Relaxed structures: Cmcm Hf3AlN(010) on I4/mcm TiSb2(101)

2 cells of Hf3AlN(010) on 2 of TiSb2(101), with [100] along [010]; the film is strained by +1.3% and +0.0% in the plane and −0.4% along its normal. The learned potential PET-MAD placed the film on the substrate, for up to three pairs of terminations. DFT then relaxed up to 6 Å on each side of the interface, with the rest of the substrate held and the rest of the film rigid, and the same atoms of each slab alone.

The interface (12 Al, 36 Hf, 12 N, 24 Sb and 12 Ti atoms), relaxed in r2SCAN+rVV10:
96
Lattice="-4.0263 5.327 0 -7.0479 -5.327 0 0 0 43.2" pbc="T T F"
Sb -6.986 0.305 6.962
Sb -1.449 0.305 6.962
Ti -9.832 0.821 7.457
Ti -4.295 0.821 7.457
Sb -4.438 -1.955 7.609
Sb -2.927 3.372 7.609
Sb -7.329 -2.545 8.913
Sb -5.818 2.782 8.913
Ti -5.767 -0.152 9.57
Ti -0.23 -0.152 9.57
Sb -8.538 0.601 9.967
Sb -3.001 0.601 9.967
Sb -4.521 -2.153 11.266
Sb -3.01 3.174 11.266
Ti -7.294 -1.342 11.683
Ti -5.784 3.985 11.683
Sb -7.263 -4.218 12.128
Sb -5.752 1.109 12.128
Sb -8.843 0.415 13.456
Sb -3.306 0.415 13.456
Ti -8.797 -2.474 13.834
Ti -7.283 2.864 13.85
Sb -4.501 3.727 14.318
Sb -6.041 -1.641 14.388
Sb -6.04 0.994 15.641
Sb -7.566 -4.389 15.764
Ti -3.256 1.688 15.991
Ti -4.725 -3.541 16.088
Sb -8.788 -1.261 16.362
Sb -3.2 -1.198 16.424
Ti -5.06 -0.056 17.967
Ti -10.142 0.25 18.039
Sb -3.005 1.556 18.885
Sb -5.162 4.049 18.873
Sb -5.679 -2.528 19.053
Sb -7.571 0.259 19.182
Hf -7.723 -4.154 20.665
Hf -9.719 -1.439 20.691
Hf -3.463 -0.887 20.661
Hf -5.453 1.767 20.69
Hf -6.587 -1.184 21.59
Hf -8.61 1.493 21.596
N -8.36 -2.529 22.063
N -10.382 0.138 22.075
N -4.806 0.168 22.069
N -6.83 2.828 22.066
Hf -3.061 1.48 22.678
Hf -5.085 4.147 22.666
Hf -7.034 -3.616 23.529
Hf -4.128 -1.405 23.528
Hf -9.048 -0.943 23.539
Hf -6.141 1.248 23.538
Al -6.586 -1.181 24.93
Al -2.054 0.151 24.91
Al -8.603 1.489 24.929
Al -4.071 2.82 24.909
Hf -8.644 -2.741 26.267
Hf -10.657 -0.077 26.267
Hf -4.529 0.384 26.265
Hf -6.542 3.048 26.265
Hf -5.582 -2.508 27.215
Hf -7.595 0.155 27.215
N -7.339 -3.842 27.714
N -9.352 -1.179 27.714
N -3.819 -1.176 27.715
N -5.832 1.488 27.715
Hf -2.057 0.154 28.215
Hf -4.07 2.818 28.215
Hf -8.048 -2.28 29.164
Hf -5.123 -0.071 29.161
Hf -10.062 0.384 29.164
Hf -7.136 2.592 29.161
Al -3.061 1.485 30.509
Al -5.074 4.149 30.509
Al -5.58 -2.507 30.563
Al -7.593 0.157 30.563
Hf -7.633 -4.061 31.91
Hf -9.647 -1.397 31.91
Hf -3.526 -0.957 31.909
Hf -5.539 1.706 31.909
Hf -6.586 -1.178 32.833
Hf -8.6 1.486 32.833
N -8.334 -2.498 33.381
N -4.84 0.141 33.382
N -10.347 0.165 33.381
N -6.853 2.804 33.382
Hf -3.064 1.485 33.815
Hf -5.077 4.149 33.815
Hf -7 -3.583 34.806
Hf -4.163 -1.438 34.806
Hf -9.014 -0.919 34.806
Hf -6.176 1.226 34.806
Al -2.061 0.16 36.078
Al -4.074 2.823 36.078
Al -6.588 -1.179 36.319
Al -8.601 1.485 36.319

The strained slab of Cmcm Hf3AlN(010) alone (12 Al, 36 Hf and 12 N atoms), relaxed in r2SCAN+rVV10:
60
Lattice="-4.0263 5.327 0 -7.0479 -5.327 0 0 0 28.8" pbc="T T F"
Hf -7.771 -4.148 6.642
Hf -9.785 -1.484 6.642
Hf -3.398 -0.841 6.642
Hf -5.411 1.822 6.642
Hf -6.591 -1.163 7.467
Hf -8.604 1.501 7.467
N -8.373 -2.51 7.937
N -10.386 0.154 7.937
N -4.81 0.184 7.937
N -6.823 2.848 7.937
Hf -3.067 1.501 8.561
Hf -5.08 4.164 8.561
Hf -7.034 -3.59 9.418
Hf -4.135 -1.399 9.419
Hf -9.047 -0.926 9.418
Hf -6.149 1.265 9.419
Al -6.591 -1.162 10.801
Al -2.06 0.169 10.808
Al -8.605 1.501 10.801
Al -4.073 2.833 10.808
Hf -8.648 -2.725 12.148
Hf -10.661 -0.062 12.148
Hf -4.533 0.399 12.147
Hf -6.546 3.063 12.147
Hf -5.586 -2.493 13.096
Hf -7.599 0.17 13.096
N -7.343 -3.827 13.595
N -9.357 -1.163 13.595
N -3.823 -1.16 13.597
N -5.836 1.503 13.597
Hf -2.061 0.169 14.096
Hf -4.074 2.833 14.096
Hf -8.053 -2.265 15.045
Hf -5.127 -0.056 15.043
Hf -10.066 0.399 15.045
Hf -7.14 2.607 15.043
Al -5.584 -2.491 16.444
Al -7.597 0.172 16.444
Al -3.065 1.501 16.39
Al -5.078 4.164 16.39
Hf -7.638 -4.045 17.791
Hf -9.651 -1.382 17.791
Hf -3.53 -0.942 17.791
Hf -5.543 1.722 17.791
Hf -6.59 -1.163 18.715
Hf -8.604 1.501 18.715
N -8.338 -2.483 19.262
N -10.352 0.181 19.262
N -4.844 0.156 19.264
N -6.857 2.82 19.264
Hf -3.068 1.501 19.696
Hf -5.081 4.164 19.696
Hf -7.005 -3.567 20.688
Hf -4.167 -1.422 20.688
Hf -9.018 -0.904 20.688
Hf -6.18 1.241 20.688
Al -2.065 0.175 21.959
Al -4.078 2.839 21.959
Al -6.592 -1.163 22.201
Al -8.605 1.5 22.201

The interface (12 Al, 36 Hf, 12 N, 24 Sb and 12 Ti atoms), relaxed in r2SCAN+rVV10:
96
Lattice="-4.0263 5.327 0 -7.0479 -5.327 0 0 0 43.2" pbc="T T F"
Sb -6.986 0.305 6.752
Sb -1.449 0.305 6.752
Ti -9.832 0.821 7.247
Ti -4.295 0.821 7.247
Sb -4.438 -1.955 7.398
Sb -2.927 3.372 7.398
Sb -7.329 -2.545 8.703
Sb -5.818 2.782 8.703
Ti -5.767 -0.152 9.36
Ti -0.23 -0.152 9.36
Sb -8.538 0.601 9.757
Sb -3.001 0.601 9.757
Sb -4.521 -2.153 11.056
Sb -3.01 3.174 11.056
Ti -7.294 -1.342 11.473
Ti -5.784 3.985 11.473
Sb -7.263 -4.218 11.918
Sb -5.752 1.109 11.918
Sb -8.843 0.415 13.246
Sb -3.306 0.415 13.246
Ti -8.823 -2.469 13.681
Ti -7.3 2.839 13.661
Sb -6.06 -1.695 14.088
Sb -4.539 3.687 14.109
Sb -6.011 0.893 15.41
Sb -7.623 -4.451 15.463
Ti -8.78 1.722 15.891
Ti -3.223 1.816 15.883
Sb -3.319 -1.011 16.045
Sb -8.853 -1.13 16.327
Sb -6.463 -2.253 17.678
Ti -10.623 0.249 18.01
Ti -4.752 0.463 17.998
Sb -6.737 2.423 17.998
Sb -2.089 0.401 19.246
Sb -3.804 3.063 19.206
Al -8.697 1.543 19.381
Al -6.789 -0.576 19.555
Hf -7.067 -3.213 20.699
Hf -4.186 -1.099 20.718
Hf -6.102 1.662 20.783
Hf -9.147 -0.608 20.889
Hf -3.091 1.817 21.745
Hf -5.126 4.491 21.734
N -6.416 -4.798 22.209
N -8.403 -2.196 22.231
N -2.866 -2.154 22.193
N -4.849 0.489 22.174
Hf -4.621 -3.488 22.695
Hf -6.638 -0.825 22.689
Hf -3.583 -0.616 23.636
Hf -7.679 -3.714 23.653
Hf -9.723 -1.066 23.691
Hf -5.582 2.048 23.666
Al -5.636 -2.161 24.988
Al -1.12 -0.828 25.047
Al -7.648 0.496 24.99
Al -3.113 1.813 25.05
Hf -6.096 -4.6 26.384
Hf -8.109 -1.936 26.384
Hf -5.177 0.266 26.386
Hf -7.19 2.929 26.386
Hf -2.114 0.498 27.333
Hf -4.127 3.162 27.333
N -7.399 -3.496 27.834
N -9.413 -0.833 27.834
N -3.872 -0.835 27.832
N -5.885 1.828 27.832
Hf -5.637 -2.166 28.333
Hf -7.65 0.497 28.333
Hf -6.69 -5.055 29.28
Hf -8.703 -2.392 29.28
Hf -2.568 -1.937 29.282
Hf -4.581 0.727 29.282
Al -4.628 -3.498 30.627
Al -6.641 -0.835 30.627
Al -2.112 0.5 30.681
Al -4.125 3.163 30.681
Hf -7.099 -3.274 32.035
Hf -4.173 -1.06 32.037
Hf -9.113 -0.61 32.035
Hf -6.186 1.604 32.037
Hf -1.107 -0.836 32.95
Hf -3.12 1.828 32.95
N -6.413 -4.848 33.481
N -8.426 -2.184 33.481
N -2.848 -2.151 33.486
N -4.861 0.512 33.486
Hf -4.63 -3.497 33.939
Hf -6.644 -0.834 33.939
Hf -7.759 -3.77 34.909
Hf -9.772 -1.106 34.909
Hf -3.518 -0.566 34.913
Hf -5.531 2.097 34.913
Al -1.104 -0.833 36.46
Al -3.117 1.831 36.46

The strained slab of Cmcm Hf3AlN(010) alone (12 Al, 36 Hf and 12 N atoms), relaxed in r2SCAN+rVV10:
60
Lattice="-4.0263 5.327 0 -7.0479 -5.327 0 0 0 30.72" pbc="T T F"
Al -4.672 -3.462 6.834
Al -6.685 -0.798 6.834
Hf -7.105 -3.208 8.303
Hf -4.252 -1.052 8.304
Hf -9.118 -0.544 8.303
Hf -6.265 1.612 8.304
Hf -1.148 -0.798 9.319
Hf -3.161 1.866 9.319
N -6.439 -4.797 9.699
N -8.452 -2.133 9.699
N -2.905 -2.127 9.7
N -4.918 0.537 9.7
Hf -4.672 -3.462 10.222
Hf -6.685 -0.798 10.222
Hf -7.733 -3.682 11.194
Hf -9.746 -1.018 11.194
Hf -3.624 -0.577 11.195
Hf -5.637 2.086 11.195
Al -5.678 -2.13 12.516
Al -7.691 0.534 12.516
Al -1.148 -0.797 12.553
Al -3.161 1.866 12.553
Hf -6.138 -4.563 13.905
Hf -3.205 -2.361 13.907
Hf -8.151 -1.899 13.905
Hf -5.218 0.303 13.907
Hf -2.156 0.535 14.854
Hf -4.169 3.199 14.854
N -7.441 -3.459 15.355
N -9.454 -0.796 15.355
N -3.914 -0.798 15.354
N -5.927 1.865 15.354
Hf -5.679 -2.129 15.854
Hf -7.692 0.534 15.854
Hf -6.732 -5.018 16.801
Hf -8.745 -2.355 16.801
Hf -2.609 -1.9 16.803
Hf -4.623 0.764 16.803
Al -4.67 -3.461 18.149
Al -6.683 -0.798 18.149
Al -2.154 0.537 18.203
Al -4.167 3.2 18.203
Hf -7.141 -3.237 19.557
Hf -4.215 -1.023 19.559
Hf -9.154 -0.573 19.557
Hf -6.228 1.641 19.559
Hf -1.149 -0.799 20.472
Hf -3.162 1.865 20.472
N -6.455 -4.811 21.002
N -8.468 -2.147 21.002
N -2.89 -2.115 21.007
N -4.903 0.549 21.007
Hf -4.672 -3.46 21.46
Hf -6.685 -0.797 21.46
Hf -7.8 -3.733 22.431
Hf -9.813 -1.069 22.431
Hf -3.56 -0.529 22.434
Hf -5.573 2.134 22.434
Al -1.145 -0.796 23.981
Al -3.159 1.868 23.981

The interface (12 Al, 36 Hf, 12 N, 24 Sb and 12 Ti atoms), relaxed in r2SCAN+rVV10:
96
Lattice="-4.0263 5.327 0 -7.0479 -5.327 0 0 0 43.2" pbc="T T F"
Sb -6.986 0.305 7.257
Sb -1.449 0.305 7.257
Ti -9.832 0.821 7.752
Ti -4.295 0.821 7.752
Sb -4.438 -1.955 7.903
Sb -2.927 3.372 7.903
Sb -7.329 -2.545 9.208
Sb -5.818 2.782 9.208
Ti -5.767 -0.152 9.865
Ti -0.23 -0.152 9.865
Sb -8.538 0.601 10.262
Sb -3.001 0.601 10.262
Sb -4.521 -2.153 11.56
Sb -3.01 3.174 11.56
Ti -7.294 -1.342 11.978
Ti -5.784 3.985 11.978
Sb -7.263 -4.218 12.422
Sb -5.752 1.109 12.422
Sb -8.843 0.415 13.751
Sb -3.306 0.415 13.751
Ti -8.819 -2.459 14.18
Ti -3.269 -2.468 14.171
Sb -6.03 -1.653 14.616
Sb -4.518 3.69 14.621
Sb -7.551 -4.399 15.933
Sb -5.998 0.926 15.877
Ti -3.219 1.718 16.349
Ti -8.782 1.713 16.363
Sb -3.185 -1.176 16.778
Sb -8.841 -1.154 16.889
Sb -6.323 -1.863 18.022
Sb -4.764 3.416 18.166
Ti -4.864 0.486 18.396
Ti -6.453 -4.636 18.516
Sb -7.58 1.437 19.191
Sb -2.215 1.088 19.578
Al -9.058 -0.355 20.448
Al -7.176 -2.596 20.465
Al -2.591 -1.531 20.553
Al -4.733 1.786 20.666
Hf -4.675 -2.949 21.859
Hf -6.601 -0.163 21.854
Hf -0.414 0.199 21.892
Hf -2.476 2.896 22.066
Hf -3.552 -0.023 22.803
Hf -5.604 2.73 23
N -5.323 -1.324 23.303
N -7.354 1.33 23.33
N -1.794 1.299 23.372
N -3.793 4.007 23.412
Hf -7.065 -2.66 23.853
Hf -9.081 0.007 23.873
Hf -4.047 -2.434 24.793
Hf -1.087 -0.205 24.814
Hf -6.034 0.213 24.788
Hf -3.093 2.423 24.858
Al -6.081 -4.001 26.146
Al -8.095 -1.337 26.146
Al -3.566 -0.003 26.2
Al -5.579 2.661 26.2
Hf -5.624 -1.568 27.546
Hf -7.637 1.095 27.546
Hf -1.508 1.556 27.544
Hf -3.521 4.22 27.544
Hf -2.561 -1.336 28.494
Hf -4.574 1.327 28.494
N -4.319 -2.67 28.993
N -6.332 -0.006 28.993
N -0.798 -0.003 28.994
N -2.812 2.66 28.994
Hf -6.084 -4 29.494
Hf -8.097 -1.337 29.494
Hf -5.028 -1.107 30.443
Hf -2.102 1.101 30.44
Hf -7.041 1.556 30.443
Hf -4.115 3.764 30.44
Al -7.086 -2.67 31.781
Al -2.556 -1.336 31.766
Al -9.1 -0.006 31.781
Al -4.569 1.327 31.766
Hf -4.639 -2.911 33.199
Hf -6.653 -0.247 33.199
Hf -0.475 0.236 33.199
Hf -2.489 2.899 33.199
Hf -3.565 -0.007 34.002
Hf -5.579 2.657 34.002
N -5.286 -1.307 34.641
N -1.844 1.294 34.643
N -7.299 1.356 34.641
N -3.857 3.958 34.643
Hf -7.088 -2.668 35.178
Hf -9.101 -0.005 35.178
Hf -3.866 -2.329 35.989
Hf -1.256 -0.353 35.987
Hf -5.879 0.334 35.989
Hf -3.269 2.311 35.987

The strained slab of Cmcm Hf3AlN(010) alone (12 Al, 36 Hf and 12 N atoms), relaxed in r2SCAN+rVV10:
60
Lattice="-4.0263 5.327 0 -7.0479 -5.327 0 0 0 28.8" pbc="T T F"
Al -7.081 -2.671 6.704
Al -9.094 -0.008 6.693
Al -2.489 -1.421 6.95
Al -4.627 1.407 6.95
Hf -4.64 -2.926 8.131
Hf -6.659 -0.254 8.131
Hf -0.454 0.238 8.13
Hf -2.474 2.91 8.13
Hf -3.557 -0.007 9.098
Hf -5.57 2.656 9.196
N -5.317 -1.339 9.549
N -1.797 1.323 9.548
N -7.338 1.319 9.567
N -3.803 3.992 9.566
Hf -7.081 -2.672 10.074
Hf -9.094 -0.008 10.08
Hf -4.035 -2.451 11.027
Hf -1.076 -0.213 11.026
Hf -6.038 0.199 11.027
Hf -3.079 2.436 11.026
Al -6.073 -4.004 12.358
Al -8.086 -1.341 12.358
Al -3.557 -0.006 12.413
Al -5.57 2.658 12.413
Hf -5.615 -1.572 13.759
Hf -7.628 1.092 13.759
Hf -1.5 1.553 13.757
Hf -3.513 4.217 13.757
Hf -2.553 -1.339 14.706
Hf -4.566 1.324 14.706
N -4.31 -2.673 15.206
N -6.323 -0.009 15.206
N -0.79 -0.006 15.207
N -2.803 2.657 15.207
Hf -6.076 -4.004 15.706
Hf -8.089 -1.34 15.706
Hf -5.019 -1.111 16.655
Hf -2.094 1.098 16.653
Hf -7.032 1.553 16.655
Hf -4.107 3.761 16.653
Al -7.078 -2.673 17.993
Al -2.547 -1.339 17.979
Al -9.091 -0.009 17.993
Al -4.56 1.324 17.979
Hf -4.631 -2.914 19.412
Hf -6.644 -0.25 19.412
Hf -0.467 0.232 19.412
Hf -2.48 2.896 19.412
Hf -3.557 -0.01 20.214
Hf -5.57 2.654 20.214
N -5.277 -1.311 20.854
N -1.836 1.291 20.856
N -7.29 1.353 20.854
N -3.849 3.954 20.856
Hf -7.079 -2.671 21.391
Hf -9.092 -0.008 21.391
Hf -3.857 -2.332 22.202
Hf -1.247 -0.356 22.2
Hf -5.871 0.331 22.202
Hf -3.26 2.308 22.2
